Relaxed structures from a DFT study of As on Ge's site at the 30° Shockley partial in Ge (Fd-3m)

They can include metastable forms and reference structures, such as a clean host or a free molecule. Learned potentials proposed many of the starting structures, and made any amorphous part.

The defect in the dipole's cell (AsGe575, charge +1), relaxed in r2SCAN:
576
Lattice="21.4749 -19.7064 0.976 20.3655 19.7064 -0.8394 0 0 16.0607" pbc="T T T"
Ge 12.514 9.422 -0.337
Ge 28.772 10.248 -0.28
Ge 17.224 6.145 -0.162
Ge 26.488 6.966 -0.197
Ge 26.47 9.415 -0.199
Ge 14.853 10.236 -0.215
Ge 14.881 12.706 -0.19
Ge 21.944 2.859 -0.051
Ge 17.279 3.687 -0.094
Ge 24.248 3.687 -0.081
Ge 24.184 6.14 -0.137
Ge 19.545 6.959 -0.134
Ge 19.525 9.417 -0.149
Ge 21.844 10.234 -0.146
Ge 21.853 12.693 -0.114
Ge 17.221 13.516 -0.124
Ge 24.168 13.513 -0.143
Ge 24.205 15.97 -0.075
Ge 17.282 15.977 -0.045
Ge 19.622 16.807 -0.021
Ge 19.745 -0.417 0.087
Ge 15.199 0.405 0.073
Ge 22.043 0.404 0.062
Ge 12.935 -0.429 0.153
Ge 12.97 -2.9 0.286
Ge 26.888 -2.868 0.265
Ge 29.328 -6.95 0.425
Ge 10.748 -6.302 0.459
Ge 31.664 -6.094 0.527
Ge 10.741 -3.895 0.459
Ge 31.667 -3.597 0.462
Ge 8.413 -7.025 0.587
Ge 6.142 -2.897 0.702
Ge 34.037 -2.834 0.88
Ge 6.203 -0.411 0.878
Ge 3.947 0.427 0.976
Ge 41.296 -0.427 1.111
Ge 39.013 0.417 1.172
Ge 4.233 2.885 1.203
Ge 34.272 -0.382 1.347
Ge 6.602 3.686 1.282
Ge 6.649 6.154 1.368
Ge 34.582 3.78 1.502
Ge 34.593 6.217 1.53
Ge 8.997 6.939 1.58
Ge 11.347 10.268 1.641
Ge 32.279 2.966 1.68
Ge 13.712 6.136 1.747
Ge 29.949 7.004 1.656
Ge 29.948 9.45 1.701
Ge 9.6 -0.654 1.793
Ge 11.434 2.81 1.753
Ge 13.754 3.671 1.832
Ge 27.71 3.714 1.84
Ge 27.655 6.164 1.804
Ge 16.04 6.959 1.828
Ge 16.029 9.423 1.807
Ge 25.311 10.229 1.818
Ge 25.313 12.678 1.845
Ge 18.457 2.862 1.938
Ge 25.417 2.862 1.931
Ge 20.769 3.681 1.942
Ge 20.71 6.137 1.883
Ge 23.022 6.957 1.871
Ge 23 9.411 1.859
Ge 18.358 10.237 1.855
Ge 18.375 12.699 1.887
Ge 20.701 13.517 1.903
Ge 30.084 -0.406 2.006
Ge 25.551 0.407 2.014
Ge 20.754 15.976 1.978
Ge 23.076 16.806 1.957
Ge 16.286 -0.42 2.134
Ge 23.249 -0.419 2.06
Ge 11.748 0.383 2.133
Ge 18.585 0.408 2.091
Ge 18.769 -16.817 2.191
Ge 21.091 -15.985 2.171
Ge 21.141 -13.526 2.247
Ge 21.067 -3.69 2.209
Ge 16.421 -2.875 2.225
Ge 23.38 -2.873 2.213
Ge 16.537 -12.682 2.305
Ge 23.468 -12.708 2.263
Ge 16.528 -10.233 2.331
Ge 23.482 -10.246 2.296
Ge 18.84 -9.417 2.292
Ge 25.812 -9.433 2.344
Ge 18.814 -6.963 2.279
Ge 25.798 -6.969 2.323
Ge 14.174 -6.164 2.346
Ge 21.128 -6.146 2.268
Ge 14.129 -3.71 2.292
Ge 28.082 -3.684 2.318
Ge 28.127 -6.15 2.404
Ge 9.582 -3.011 2.433
Ge 30.405 -2.831 2.397
Ge 32.234 0.622 2.364
Ge 30.493 -10.28 2.51
Ge 11.899 -9.457 2.454
Ge 11.883 -7.018 2.48
Ge 32.844 -6.951 2.571
Ge 7.255 -6.218 2.611
Ge 7.277 -3.779 2.655
Ge 35.192 -6.164 2.783
Ge 7.578 0.374 2.802
Ge 35.239 -3.695 2.869
Ge 37.609 -2.897 2.947
Ge 2.832 -0.427 2.978
Ge 0.548 0.416 3.039
Ge 37.9 -0.439 3.173
Ge 35.643 0.399 3.273
Ge 7.801 2.822 3.271
Ge 35.712 2.882 3.448
Ge 10.176 6.08 3.624
Ge 33.453 7.01 3.566
Ge 10.172 3.583 3.686
As 31.098 3.879 3.685
Ge 31.098 6.328 3.691
Ge 12.511 6.938 3.726
Ge 12.515 9.423 3.679
Ge 28.786 10.238 3.733
Ge 26.497 6.973 3.822
Ge 26.475 9.423 3.815
Ge 14.852 10.241 3.802
Ge 14.874 12.714 3.83
Ge 14.949 2.854 3.884
Ge 28.825 2.874 3.864
Ge 17.271 3.679 3.924
Ge 24.249 3.685 3.931
Ge 17.216 6.139 3.854
Ge 24.193 6.14 3.876
Ge 19.539 6.956 3.882
Ge 19.524 9.416 3.865
Ge 21.843 10.236 3.869
Ge 21.859 12.694 3.898
Ge 17.214 13.518 3.899
Ge 24.178 13.514 3.87
Ge 24.226 15.973 3.934
Ge 28.917 0.397 3.999
Ge 21.947 2.86 3.96
Ge 17.268 15.979 3.982
Ge 19.606 16.807 4.001
Ge 19.792 -0.415 4.088
Ge 26.635 -0.409 4.078
Ge 15.073 0.402 4.122
Ge 22.091 0.406 4.065
Ge 22.221 -16.818 4.172
Ge 17.646 -15.976 4.225
Ge 24.561 -15.988 4.195
Ge 17.593 -3.696 4.232
Ge 24.561 -3.692 4.245
Ge 19.896 -2.87 4.205
Ge 12.766 -0.455 4.232
Ge 17.678 -13.52 4.293
Ge 24.621 -13.527 4.275
Ge 19.993 -12.699 4.265
Ge 26.961 -12.716 4.341
Ge 19.997 -10.24 4.296
Ge 15.37 -9.424 4.35
Ge 22.317 -9.424 4.3
Ge 15.344 -6.972 4.341
Ge 22.294 -6.965 4.285
Ge 17.651 -6.15 4.288
Ge 24.617 -6.152 4.314
Ge 12.972 -2.902 4.308
Ge 26.879 -2.862 4.286
Ge 13.065 -10.26 4.432
Ge 26.986 -10.246 4.366
Ge 29.334 -6.95 4.439
Ge 29.326 -9.434 4.488
Ge 10.7 -6.172 4.484
Ge 31.673 -6.099 4.538
Ge 10.683 -3.709 4.491
Ge 31.687 -3.604 4.474
Ge 8.408 -7.02 4.601
Ge 6.185 -2.926 4.708
Ge 6.401 -0.46 4.824
Ge 34.074 -2.856 4.877
Ge 4.099 0.406 4.941
Ge 32.305 0.621 4.92
Ge 41.229 -0.427 5.172
Ge 38.944 0.414 5.246
Ge 4.255 2.876 5.207
Ge 34.456 -0.42 5.257
Ge 6.617 3.678 5.277
Ge 6.658 6.148 5.373
Ge 34.598 3.79 5.465
Ge 32.309 2.969 5.622
Ge 34.6 6.224 5.558
Ge 9.003 6.938 5.59
Ge 29.947 9.454 5.731
Ge 11.346 10.269 5.657
Ge 11.403 2.792 5.783
Ge 13.7 6.124 5.767
Ge 27.649 6.166 5.829
Ge 16.032 6.951 5.844
Ge 29.944 7.011 5.755
Ge 16.026 9.417 5.82
Ge 25.309 10.226 5.835
Ge 30.264 -0.376 5.938
Ge 18.462 2.863 5.95
Ge 25.409 2.863 5.945
Ge 13.737 3.652 5.852
Ge 27.702 3.716 5.889
Ge 20.712 6.138 5.895
Ge 23.024 6.956 5.883
Ge 22.999 9.41 5.872
Ge 18.357 10.231 5.87
Ge 18.38 12.693 5.899
Ge 25.307 12.675 5.866
Ge 20.706 13.516 5.915
Ge 20.772 3.682 5.955
Ge 20.762 15.975 5.986
Ge 23.087 16.807 5.963
Ge 16.324 -0.421 6.099
Ge 23.221 -0.42 6.108
Ge 18.613 0.409 6.073
Ge 25.512 0.409 6.085
Ge 18.757 -16.818 6.218
Ge 21.082 -15.984 6.195
Ge 21.064 -3.691 6.226
Ge 16.426 -2.876 6.231
Ge 23.375 -2.874 6.232
Ge 21.136 -13.525 6.267
Ge 16.542 -12.678 6.315
Ge 23.463 -12.702 6.282
Ge 16.53 -10.23 6.348
Ge 23.483 -10.24 6.312
Ge 18.842 -9.416 6.309
Ge 18.812 -6.962 6.299
Ge 25.806 -6.96 6.337
Ge 21.125 -6.147 6.286
Ge 14.135 -3.713 6.312
Ge 28.101 -3.664 6.331
Ge 11.574 0.357 6.256
Ge 11.899 -9.461 6.445
Ge 25.814 -9.426 6.361
Ge 11.887 -7.024 6.442
Ge 14.18 -6.167 6.354
Ge 28.139 -6.136 6.415
Ge 30.438 -2.813 6.402
Ge 30.494 -10.282 6.525
Ge 32.838 -6.95 6.592
Ge 7.247 -6.224 6.633
Ge 9.549 -3 6.582
Ge 7.255 -3.787 6.704
Ge 35.183 -6.159 6.808
Ge 35.225 -3.688 6.905
Ge 2.9 -0.425 6.934
Ge 7.391 0.412 6.926
Ge 37.586 -2.888 6.975
Ge 0.614 0.416 7.008
Ge 37.745 -0.418 7.239
Ge 9.529 -0.648 7.257
Ge 7.764 2.845 7.306
Ge 35.442 0.447 7.362
Ge 35.648 2.914 7.474
Ge 10.167 6.084 7.644
Ge 33.438 7.02 7.587
Ge 10.154 3.59 7.708
Ge 31.138 3.716 7.7
Ge 31.146 6.174 7.707
Ge 12.505 6.938 7.742
Ge 12.514 9.422 7.693
Ge 28.772 10.249 7.748
Ge 26.487 6.966 7.846
Ge 26.471 9.415 7.832
Ge 14.853 10.235 7.815
Ge 14.881 12.706 7.84
Ge 14.964 2.853 7.896
Ge 28.861 2.887 7.884
Ge 17.279 3.687 7.936
Ge 24.246 3.687 7.949
Ge 17.223 6.145 7.868
Ge 24.184 6.14 7.894
Ge 19.545 6.959 7.896
Ge 19.525 9.417 7.882
Ge 21.844 10.235 7.885
Ge 21.853 12.693 7.916
Ge 17.221 13.516 7.907
Ge 24.168 13.513 7.888
Ge 29.067 0.441 7.957
Ge 21.942 2.859 7.975
Ge 17.282 15.977 7.986
Ge 24.205 15.97 7.955
Ge 19.621 16.808 8.009
Ge 19.744 -0.417 8.116
Ge 26.76 -0.416 8.062
Ge 15.199 0.405 8.103
Ge 22.043 0.404 8.093
Ge 22.236 -16.818 8.18
Ge 17.611 -15.981 8.242
Ge 24.574 -15.99 8.199
Ge 17.586 -3.691 8.25
Ge 19.889 -2.871 8.222
Ge 12.934 -0.429 8.183
Ge 17.665 -13.522 8.313
Ge 24.627 -13.529 8.283
Ge 19.984 -12.702 8.283
Ge 19.996 -10.243 8.312
Ge 22.316 -9.425 8.316
Ge 22.298 -6.965 8.3
Ge 24.622 -6.151 8.328
Ge 17.642 -6.147 8.305
Ge 24.565 -3.69 8.258
Ge 12.97 -2.9 8.316
Ge 26.888 -2.868 8.299
Ge 26.968 -12.724 8.351
Ge 26.988 -10.252 8.379
Ge 15.365 -9.424 8.367
Ge 15.336 -6.974 8.36
Ge 13.054 -10.239 8.45
Ge 29.325 -9.435 8.502
Ge 29.328 -6.95 8.456
Ge 10.748 -6.302 8.49
Ge 10.741 -3.895 8.489
Ge 31.67 -3.598 8.499
Ge 8.412 -7.025 8.611
Ge 31.664 -6.095 8.558
Ge 6.142 -2.897 8.732
Ge 34.04 -2.837 8.911
Ge 6.203 -0.411 8.908
Ge 3.947 0.427 9.007
Ge 41.294 -0.426 9.141
Ge 39.01 0.416 9.203
Ge 4.232 2.885 9.234
Ge 6.602 3.686 9.313
Ge 34.263 -0.389 9.381
Ge 6.648 6.154 9.399
Ge 34.564 3.773 9.527
Ge 34.59 6.21 9.573
Ge 8.997 6.939 9.61
Ge 32.264 2.996 9.746
Ge 29.953 7.016 9.708
Ge 29.945 9.453 9.726
Ge 11.347 10.268 9.671
Ge 9.6 -0.654 9.824
Ge 11.435 2.81 9.784
Ge 13.712 6.136 9.777
Ge 27.664 6.157 9.837
Ge 16.029 9.424 9.838
Ge 25.312 10.228 9.85
Ge 13.755 3.671 9.862
Ge 27.703 3.704 9.897
Ge 20.711 6.137 9.913
Ge 16.04 6.959 9.859
Ge 23.023 6.956 9.903
Ge 23.001 9.41 9.889
Ge 18.358 10.237 9.886
Ge 18.375 12.699 9.918
Ge 25.314 12.678 9.875
Ge 20.701 13.517 9.934
Ge 25.549 0.408 10.049
Ge 18.458 2.862 9.968
Ge 25.413 2.864 9.957
Ge 20.771 3.681 9.972
Ge 20.753 15.976 10.009
Ge 23.076 16.806 9.988
Ge 23.249 -0.42 10.09
Ge 30.091 -0.398 10.051
Ge 18.586 0.409 10.122
Ge 18.76 -16.817 10.221
Ge 21.084 -15.986 10.2
Ge 21.067 -3.69 10.239
Ge 23.379 -2.873 10.244
Ge 16.286 -0.419 10.164
Ge 11.749 0.383 10.164
Ge 21.139 -13.527 10.278
Ge 16.53 -12.683 10.337
Ge 23.466 -12.709 10.294
Ge 23.481 -10.247 10.326
Ge 18.84 -9.417 10.323
Ge 18.814 -6.963 10.309
Ge 21.127 -6.146 10.298
Ge 14.129 -3.709 10.322
Ge 16.422 -2.874 10.255
Ge 16.528 -10.234 10.363
Ge 25.811 -9.434 10.374
Ge 25.798 -6.97 10.353
Ge 14.174 -6.163 10.377
Ge 28.127 -6.15 10.435
Ge 28.083 -3.684 10.351
Ge 30.404 -2.826 10.429
Ge 32.24 0.639 10.386
Ge 30.493 -10.281 10.541
Ge 11.897 -9.456 10.488
Ge 11.883 -7.018 10.51
Ge 9.582 -3.011 10.463
Ge 32.844 -6.952 10.602
Ge 7.256 -6.22 10.64
Ge 7.278 -3.781 10.684
Ge 35.192 -6.166 10.813
Ge 7.578 0.373 10.832
Ge 35.24 -3.699 10.9
Ge 37.609 -2.897 10.978
Ge 2.831 -0.428 11.008
Ge 0.546 0.416 11.069
Ge 37.896 -0.439 11.204
Ge 35.64 0.398 11.303
Ge 7.801 2.822 11.302
Ge 35.7 2.883 11.478
Ge 33.431 7.016 11.597
Ge 10.172 3.583 11.716
Ge 31.094 3.885 11.72
Ge 10.176 6.08 11.655
Ge 31.095 6.292 11.721
Ge 12.515 9.423 11.71
Ge 12.511 6.938 11.756
Ge 26.477 9.421 11.846
Ge 14.852 10.241 11.833
Ge 28.787 10.239 11.764
Ge 14.95 2.854 11.915
Ge 28.868 2.886 11.895
Ge 17.217 6.14 11.884
Ge 24.196 6.139 11.907
Ge 19.54 6.956 11.912
Ge 26.501 6.97 11.852
Ge 19.524 9.415 11.896
Ge 21.845 10.235 11.9
Ge 14.874 12.713 11.862
Ge 21.86 12.694 11.928
Ge 17.214 13.518 11.929
Ge 24.179 13.514 11.9
Ge 28.9 0.416 12.027
Ge 21.948 2.861 11.99
Ge 17.273 3.68 11.954
Ge 24.249 3.684 11.962
Ge 17.268 15.979 12.012
Ge 24.226 15.972 11.964
Ge 19.606 16.807 12.032
Ge 19.793 -0.414 12.119
Ge 26.637 -0.418 12.108
Ge 22.091 0.407 12.095
Ge 22.216 -16.818 12.201
Ge 24.558 -15.989 12.225
Ge 19.897 -2.869 12.235
Ge 15.074 0.402 12.152
Ge 17.635 -15.979 12.256
Ge 17.675 -13.522 12.323
Ge 24.62 -13.527 12.305
Ge 19.989 -12.701 12.295
Ge 19.995 -10.242 12.326
Ge 22.315 -9.427 12.33
Ge 22.292 -6.969 12.316
Ge 24.614 -6.156 12.344
Ge 17.653 -6.147 12.318
Ge 17.594 -3.694 12.263
Ge 24.558 -3.698 12.275
Ge 12.972 -2.902 12.339
Ge 26.872 -2.867 12.316
Ge 12.767 -0.455 12.262
Ge 26.96 -12.717 12.372
Ge 26.986 -10.247 12.396
Ge 15.37 -9.418 12.38
Ge 15.347 -6.969 12.372
Ge 13.071 -10.26 12.462
Ge 29.325 -9.435 12.519
Ge 29.334 -6.951 12.469
Ge 10.701 -6.171 12.515
Ge 10.684 -3.709 12.522
Ge 31.687 -3.604 12.504
Ge 8.408 -7.021 12.631
Ge 31.672 -6.098 12.568
Ge 6.186 -2.929 12.738
Ge 34.076 -2.859 12.906
Ge 6.401 -0.461 12.854
Ge 4.099 0.405 12.971
Ge 32.311 0.633 12.953
Ge 41.228 -0.427 13.203
Ge 4.254 2.875 13.236
Ge 34.449 -0.426 13.282
Ge 38.942 0.414 13.276
Ge 6.616 3.677 13.307
Ge 6.657 6.148 13.403
Ge 34.588 3.781 13.505
Ge 32.297 2.986 13.625
Ge 34.598 6.217 13.575
Ge 9.002 6.937 13.62
Ge 11.346 10.27 13.687
Ge 11.403 2.792 13.813
Ge 13.701 6.124 13.797
Ge 29.949 7.021 13.763
Ge 29.945 9.457 13.767
Ge 13.737 3.652 13.883
Ge 27.698 3.706 13.892
Ge 20.714 6.138 13.926
Ge 27.658 6.159 13.855
Ge 16.033 6.951 13.875
Ge 23.026 6.955 13.912
Ge 16.027 9.417 13.851
Ge 23 9.409 13.903
Ge 18.358 10.231 13.9
Ge 25.311 10.225 13.864
Ge 18.38 12.693 13.929
Ge 25.308 12.674 13.897
Ge 20.707 13.515 13.945
Ge 30.265 -0.373 13.95
Ge 18.464 2.863 13.982
Ge 25.409 2.865 13.979
Ge 20.775 3.682 13.987
Ge 20.762 15.974 14.016
Ge 23.087 16.807 13.993
Ge 16.324 -0.42 14.129
Ge 23.222 -0.421 14.138
Ge 18.614 0.409 14.104
Ge 25.511 0.409 14.111
Ge 18.752 -16.818 14.247
Ge 21.079 -15.984 14.226
Ge 21.135 -13.525 14.296
Ge 16.537 -12.679 14.344
Ge 23.462 -12.703 14.313
Ge 23.482 -10.241 14.342
Ge 18.841 -9.416 14.339
Ge 18.812 -6.962 14.329
Ge 21.125 -6.147 14.317
Ge 14.136 -3.712 14.343
Ge 21.064 -3.691 14.257
Ge 16.427 -2.876 14.262
Ge 23.375 -2.874 14.261
Ge 11.574 0.356 14.287
Ge 16.53 -10.231 14.376
Ge 25.813 -9.427 14.391
Ge 25.805 -6.962 14.367
Ge 14.18 -6.166 14.384
Ge 28.138 -6.137 14.445
Ge 28.1 -3.666 14.358
Ge 30.434 -2.807 14.427
Ge 11.898 -9.46 14.472
Ge 11.888 -7.024 14.473
Ge 30.494 -10.282 14.555
Ge 32.838 -6.95 14.621
Ge 9.549 -3 14.613
Ge 7.249 -6.227 14.665
Ge 7.255 -3.789 14.735
Ge 35.182 -6.159 14.84
Ge 35.225 -3.688 14.935
Ge 37.586 -2.888 15.005
Ge 2.9 -0.425 14.965
Ge 0.615 0.416 15.038
Ge 7.391 0.411 14.956
Ge 9.529 -0.648 15.287
Ge 37.746 -0.419 15.27
Ge 7.764 2.845 15.335
Ge 35.443 0.448 15.382
Ge 35.655 2.914 15.498
Ge 33.438 7.02 15.604
Ge 10.153 3.59 15.738
Ge 31.138 3.715 15.706
Ge 10.167 6.084 15.674
Ge 31.146 6.174 15.718
Ge 12.505 6.938 15.773
Ge 14.964 2.853 15.926
Ge 28.861 2.886 15.892
Ge 29.068 0.44 15.971
Ge 26.76 -0.416 16.087
Ge 22.236 -16.818 16.209
Ge 24.574 -15.99 16.229
Ge 17.616 -15.98 16.278
Ge 17.666 -13.522 16.339
Ge 24.627 -13.529 16.312
Ge 19.984 -12.702 16.313
Ge 19.996 -10.243 16.342
Ge 22.317 -9.424 16.347
Ge 22.298 -6.965 16.33
Ge 17.642 -6.147 16.335
Ge 17.586 -3.692 16.28
Ge 24.565 -3.69 16.288
Ge 19.889 -2.871 16.252
Ge 26.968 -12.724 16.381
Ge 26.988 -10.251 16.409
Ge 15.365 -9.425 16.395
Ge 15.336 -6.974 16.39
Ge 24.622 -6.15 16.358
Ge 13.054 -10.24 16.476
Ge 29.325 -9.435 16.533
